Relaxed surfaces of Pd2W4C3 (P63/mmc)

Miller indices refer to the conventional cell with roughly a = 2.9 Å, c = 30.2 Å. A slab's termination, or an adsorbate's site, needn't be the most stable one. Unless it was free, the lattice is the bulk crystal's, which may come from another functional.

A (0001) slab with F added as an adsorbate (C42FPd28W56), relaxed in r2SCAN with the first 63 atoms held:
127
Lattice="-1.4434 7.5002 0 -7.2171 2.5001 0 0 0 42.5879" pbc="T T F"
Pd -2.887 1.667 6.154
Pd -7.217 4.167 6.154
Pd -4.33 4.167 6.154
Pd -1.443 4.167 6.154
Pd -5.774 6.667 6.154
Pd -2.887 6.667 6.154
Pd -7.217 9.167 6.154
W 0 0 8.253
W -4.33 2.5 8.253
W -1.443 2.5 8.253
W -5.774 5 8.253
W -2.887 5 8.253
W -7.217 7.5 8.253
W -4.33 7.5 8.253
C -2.887 1.667 9.639
C -7.217 4.167 9.639
C -4.33 4.167 9.639
C -1.443 4.167 9.639
C -5.774 6.667 9.639
C -2.887 6.667 9.639
C -7.217 9.167 9.639
W 0 0 11.073
W -4.33 2.5 11.073
W -1.443 2.5 11.073
W -5.774 5 11.073
W -2.887 5 11.073
W -7.217 7.5 11.073
W -4.33 7.5 11.073
C -2.887 1.667 12.492
C -7.217 4.167 12.492
C -4.33 4.167 12.492
C -1.443 4.167 12.492
C -5.774 6.667 12.492
C -2.887 6.667 12.492
C -7.217 9.167 12.492
W 0 0 13.918
W -4.33 2.5 13.918
W -1.443 2.5 13.918
W -5.774 5 13.918
W -2.887 5 13.918
W -7.217 7.5 13.918
W -4.33 7.5 13.918
C -2.887 1.667 15.346
C -7.217 4.167 15.346
C -4.33 4.167 15.346
C -1.443 4.167 15.346
C -5.774 6.667 15.346
C -2.887 6.667 15.346
C -7.217 9.167 15.346
W 0 0 16.74
W -4.33 2.5 16.74
W -1.443 2.5 16.74
W -5.774 5 16.74
W -2.887 5 16.74
W -7.217 7.5 16.74
W -4.33 7.5 16.74
Pd -2.887 1.667 18.875
Pd -7.217 4.167 18.875
Pd -4.33 4.167 18.875
Pd -1.443 4.167 18.875
Pd -5.774 6.667 18.875
Pd -2.887 6.667 18.875
Pd -7.217 9.167 18.875
Pd -1.443 0.833 21.211
Pd -5.774 3.333 21.211
Pd -2.887 3.333 21.211
Pd -7.217 5.833 21.211
Pd -4.33 5.834 21.211
Pd -1.443 5.834 21.211
Pd -5.774 8.334 21.211
W 0 0 23.346
W -4.33 2.5 23.346
W -1.443 2.5 23.346
W -5.774 5 23.346
W -2.887 5 23.346
W -7.217 7.5 23.346
W -4.33 7.5 23.346
C -1.443 0.833 24.741
C -5.774 3.333 24.741
C -2.887 3.334 24.741
C -7.217 5.834 24.741
C -4.33 5.834 24.741
C -1.443 5.834 24.741
C -5.774 8.334 24.741
W 0 0 26.168
W -4.33 2.5 26.168
W -1.443 2.5 26.168
W -5.774 5 26.168
W -2.887 5 26.168
W -7.217 7.5 26.168
W -4.33 7.5 26.168
C -1.443 0.833 27.595
C -5.774 3.333 27.595
C -2.887 3.333 27.595
C -7.217 5.834 27.595
C -4.33 5.834 27.595
C -1.443 5.834 27.595
C -5.774 8.334 27.595
W -0.001 0 29.013
W -4.331 2.501 29.012
W -1.443 2.5 29.012
W -5.774 5 29.011
W -2.886 4.999 29.013
W -7.217 7.501 29.013
W -4.33 7.5 29.012
C -1.443 0.832 30.446
C -5.775 3.335 30.447
C -2.886 3.334 30.446
C -7.215 5.834 30.447
C -4.331 5.832 30.447
C -1.443 5.834 30.447
C -5.775 8.334 30.446
W -4.334 2.504 31.83
W -1.438 2.501 31.83
W -5.774 5 31.831
W -2.883 4.992 31.837
W -7.212 7.507 31.837
W -4.332 7.495 31.83
W -1.452 7.501 31.837
Pd -1.478 0.851 33.92
Pd -5.792 3.333 33.921
Pd -2.885 3.295 33.92
Pd -7.208 5.849 33.921
Pd -4.321 5.818 33.921
Pd -1.443 5.834 33.928
Pd -5.741 8.354 33.92
F -2.887 1.667 35.571

A (0001) slab with F added as an adsorbate (C42FPd28W56), relaxed in r2SCAN with the first 63 atoms held:
127
Lattice="-1.4434 7.5002 0 -7.2171 2.5001 0 0 0 42.5879" pbc="T T F"
Pd -2.887 1.667 6.154
Pd -7.217 4.167 6.154
Pd -4.33 4.167 6.154
Pd -1.443 4.167 6.154
Pd -5.774 6.667 6.154
Pd -2.887 6.667 6.154
Pd -7.217 9.167 6.154
W 0 0 8.253
W -4.33 2.5 8.253
W -1.443 2.5 8.253
W -5.774 5 8.253
W -2.887 5 8.253
W -7.217 7.5 8.253
W -4.33 7.5 8.253
C -2.887 1.667 9.639
C -7.217 4.167 9.639
C -4.33 4.167 9.639
C -1.443 4.167 9.639
C -5.774 6.667 9.639
C -2.887 6.667 9.639
C -7.217 9.167 9.639
W 0 0 11.073
W -4.33 2.5 11.073
W -1.443 2.5 11.073
W -5.774 5 11.073
W -2.887 5 11.073
W -7.217 7.5 11.073
W -4.33 7.5 11.073
C -2.887 1.667 12.492
C -7.217 4.167 12.492
C -4.33 4.167 12.492
C -1.443 4.167 12.492
C -5.774 6.667 12.492
C -2.887 6.667 12.492
C -7.217 9.167 12.492
W 0 0 13.918
W -4.33 2.5 13.918
W -1.443 2.5 13.918
W -5.774 5 13.918
W -2.887 5 13.918
W -7.217 7.5 13.918
W -4.33 7.5 13.918
C -2.887 1.667 15.346
C -7.217 4.167 15.346
C -4.33 4.167 15.346
C -1.443 4.167 15.346
C -5.774 6.667 15.346
C -2.887 6.667 15.346
C -7.217 9.167 15.346
W 0 0 16.74
W -4.33 2.5 16.74
W -1.443 2.5 16.74
W -5.774 5 16.74
W -2.887 5 16.74
W -7.217 7.5 16.74
W -4.33 7.5 16.74
Pd -2.887 1.667 18.875
Pd -7.217 4.167 18.875
Pd -4.33 4.167 18.875
Pd -1.443 4.167 18.875
Pd -5.774 6.667 18.875
Pd -2.887 6.667 18.875
Pd -7.217 9.167 18.875
Pd -1.443 0.833 21.21
Pd -5.774 3.333 21.21
Pd -2.887 3.333 21.21
Pd -7.217 5.833 21.21
Pd -4.33 5.834 21.21
Pd -1.443 5.833 21.21
Pd -5.774 8.334 21.21
W 0 0 23.344
W -4.33 2.5 23.345
W -1.443 2.5 23.345
W -5.774 5 23.345
W -2.887 5 23.345
W -7.217 7.5 23.345
W -4.33 7.5 23.345
C -1.444 0.833 24.739
C -5.774 3.333 24.739
C -2.887 3.333 24.74
C -7.217 5.834 24.739
C -4.33 5.833 24.739
C -1.443 5.833 24.739
C -5.774 8.334 24.739
W 0 0 26.165
W -4.33 2.5 26.166
W -1.443 2.5 26.166
W -5.774 5 26.166
W -2.887 5 26.166
W -7.217 7.5 26.166
W -4.33 7.5 26.166
C -1.444 0.833 27.592
C -5.774 3.333 27.592
C -2.887 3.333 27.593
C -7.217 5.834 27.593
C -4.33 5.833 27.593
C -1.443 5.833 27.592
C -5.773 8.334 27.593
W 0 0 29.006
W -4.33 2.5 29.01
W -1.444 2.501 29.01
W -5.773 5.001 29.01
W -2.887 5 29.01
W -7.217 7.5 29.01
W -4.331 7.5 29.01
C -1.446 0.835 30.44
C -5.771 3.335 30.44
C -2.887 3.333 30.448
C -7.218 5.833 30.446
C -4.33 5.833 30.446
C -1.443 5.83 30.44
C -5.774 8.334 30.446
W 0 0 31.811
W -4.335 2.507 31.834
W -1.447 2.492 31.834
W -5.767 4.998 31.831
W -2.879 5.001 31.834
W -7.222 7.496 31.831
W -4.331 7.507 31.831
Pd -1.403 0.808 33.918
Pd -5.816 3.311 33.918
Pd -2.887 3.333 33.925
Pd -7.221 5.833 33.916
Pd -4.328 5.831 33.916
Pd -1.441 5.882 33.918
Pd -5.772 8.337 33.916
F 0 0 35.588

A (0001) slab with F added as an adsorbate (C42FPd28W56), relaxed in r2SCAN with the first 63 atoms held:
127
Lattice="-1.4434 7.5002 0 -7.2171 2.5001 0 0 0 42.5879" pbc="T T F"
Pd -2.887 1.667 6.154
Pd -7.217 4.167 6.154
Pd -4.33 4.167 6.154
Pd -1.443 4.167 6.154
Pd -5.774 6.667 6.154
Pd -2.887 6.667 6.154
Pd -7.217 9.167 6.154
W 0 0 8.253
W -4.33 2.5 8.253
W -1.443 2.5 8.253
W -5.774 5 8.253
W -2.887 5 8.253
W -7.217 7.5 8.253
W -4.33 7.5 8.253
C -2.887 1.667 9.639
C -7.217 4.167 9.639
C -4.33 4.167 9.639
C -1.443 4.167 9.639
C -5.774 6.667 9.639
C -2.887 6.667 9.639
C -7.217 9.167 9.639
W 0 0 11.073
W -4.33 2.5 11.073
W -1.443 2.5 11.073
W -5.774 5 11.073
W -2.887 5 11.073
W -7.217 7.5 11.073
W -4.33 7.5 11.073
C -2.887 1.667 12.492
C -7.217 4.167 12.492
C -4.33 4.167 12.492
C -1.443 4.167 12.492
C -5.774 6.667 12.492
C -2.887 6.667 12.492
C -7.217 9.167 12.492
W 0 0 13.918
W -4.33 2.5 13.918
W -1.443 2.5 13.918
W -5.774 5 13.918
W -2.887 5 13.918
W -7.217 7.5 13.918
W -4.33 7.5 13.918
C -2.887 1.667 15.346
C -7.217 4.167 15.346
C -4.33 4.167 15.346
C -1.443 4.167 15.346
C -5.774 6.667 15.346
C -2.887 6.667 15.346
C -7.217 9.167 15.346
W 0 0 16.74
W -4.33 2.5 16.74
W -1.443 2.5 16.74
W -5.774 5 16.74
W -2.887 5 16.74
W -7.217 7.5 16.74
W -4.33 7.5 16.74
Pd -2.887 1.667 18.875
Pd -7.217 4.167 18.875
Pd -4.33 4.167 18.875
Pd -1.443 4.167 18.875
Pd -5.774 6.667 18.875
Pd -2.887 6.667 18.875
Pd -7.217 9.167 18.875
Pd -1.443 0.833 21.211
Pd -5.774 3.333 21.211
Pd -2.887 3.333 21.211
Pd -7.217 5.834 21.211
Pd -4.33 5.833 21.211
Pd -1.443 5.833 21.211
Pd -5.774 8.334 21.211
W 0 0 23.347
W -4.33 2.5 23.347
W -1.443 2.5 23.347
W -5.774 5 23.347
W -2.887 5 23.347
W -7.217 7.5 23.347
W -4.33 7.5 23.346
C -1.443 0.833 24.741
C -5.774 3.333 24.741
C -2.887 3.333 24.742
C -7.217 5.834 24.742
C -4.33 5.834 24.741
C -1.443 5.833 24.742
C -5.774 8.334 24.741
W 0 0 26.168
W -4.33 2.5 26.168
W -1.444 2.5 26.169
W -5.774 5 26.168
W -2.887 5 26.169
W -7.217 7.5 26.169
W -4.33 7.5 26.168
C -1.444 0.834 27.596
C -5.774 3.333 27.595
C -2.887 3.334 27.596
C -7.217 5.833 27.596
C -4.33 5.834 27.596
C -1.443 5.833 27.596
C -5.774 8.333 27.596
W 0 0 29.012
W -4.33 2.5 29.012
W -1.444 2.5 29.013
W -5.774 5 29.012
W -2.886 5.001 29.013
W -7.217 7.5 29.013
W -4.33 7.5 29.013
C -1.445 0.835 30.449
C -5.774 3.333 30.439
C -2.887 3.335 30.449
C -7.218 5.833 30.449
C -4.329 5.834 30.449
C -1.442 5.833 30.449
C -5.774 8.332 30.449
W -7.208 2.506 31.83
W -4.34 2.505 31.83
W -1.447 2.501 31.835
W -5.773 4.989 31.83
W -2.884 5.003 31.835
W -7.216 7.496 31.835
W -4.33 7.5 31.835
Pd -1.433 0.827 33.924
Pd -5.774 3.333 33.919
Pd -2.898 3.334 33.927
Pd -7.212 5.823 33.927
Pd -4.341 5.828 33.924
Pd -1.437 5.843 33.927
Pd -5.773 8.346 33.924
F -5.774 3.333 35.907
